Relaxed surfaces of AgErTe2 (P-421m)

Miller indices refer to the conventional cell with roughly a = 7.1 Å, c = 4.6 Å. A slab's termination, or an adsorbate's site, needn't be the most stable one. Unless it was free, the lattice is the bulk crystal's, which may come from another functional.

A (001) slab with NH3 added as an adsorbate (Ag4Er4H3NTe8), relaxed in r2SCAN with the first 8 atoms held:
20
Lattice="7.1091 0 0 0 7.1091 0 0 0 22.5344" pbc="T T F"
Te 5.617 2.063 6.336
Te 1.492 5.046 6.336
Er 3.555 0 7.017
Ag 0 0 7.616
Ag 3.555 3.555 7.616
Er 0 3.555 8.641
Te 2.12 1.434 9.023
Te 4.989 5.675 9.023
Te 5.606 2.051 10.928
Te 1.46 5.006 10.988
Er 3.525 7.086 11.541
Ag 0.063 7.099 12.348
Ag 3.549 3.6 12.361
Er 7.003 3.446 13.02
Te 2.096 1.52 13.737
Te 5.078 5.656 13.73
H 5.787 1.352 14.711
N 5.925 2.341 14.926
H 5.004 2.723 15.126
H 6.463 2.366 15.787
